Relaxed crystal structures

Mo3Re (Fm-3m), relaxed in r2SCAN:
{"group": "Fm-3m", "cell": {"a": 6.27}, "sites": [["Re", "4a", 0, 0, 0], ["Mo", "4b", 0.5, 0.5, 0.5], ["Mo", "8c", 0.25, 0.25, 0.25]]}

Mo2Re (I4/mmm), relaxed in r2SCAN:
{"group": "I4/mmm", "cell": {"a": 3.132, "c": 9.392}, "sites": [["Re", "2a", 0, 0, 0], ["Mo", "4e", 0, 0, 0.3334]]}

Mo6ReTc (P4/mmm), relaxed in r2SCAN:
{"group": "P4/mmm", "cell": {"a": 4.428, "c": 6.267}, "sites": [["Re", "1a", 0, 0, 0], ["Tc", "1d", 0.5, 0.5, 0.5], ["Mo", "1b", 0, 0, 0.5], ["Mo", "1c", 0.5, 0.5, 0], ["Mo", "4i", 0, 0.5, 0.2492]]}

TiMo (Fd-3m), relaxed in PBEsol:
{"group": "Fd-3m", "origin": 1, "cell": {"a": 6.276}, "sites": [["Ti", "8a", 0, 0, 0], ["Mo", "8b", 0.5, 0.5, 0.5]]}

Mo3Re (R-3m), relaxed in r2SCAN:
{"group": "R-3m", "cell": {"a": 4.431, "c": 21.749}, "sites": [["Re", "6c", 0, 0, 0.0629], ["Mo", "6c", 0, 0, 0.1877], ["Mo", "6c", 0, 0, 0.3135], ["Mo", "6c", 0, 0, 0.4371]]}

Mo3Re (Pmm2), relaxed in r2SCAN:
{"group": "Pmm2", "cell": {"a": 4.979, "b": 4.977, "c": 5.028}, "sites": [["Re", "1a", 0, 0, 0], ["Mo", "1d", 0.5, 0.5, 0.4931], ["Re", "1b", 0, 0.5, 0.2454], ["Mo", "1b", 0, 0.5, 0.7473], ["Mo", "2e", 0.2482, 0, 0.4977], ["Mo", "2h", 0.5, 0.2493, -0.0051]]}
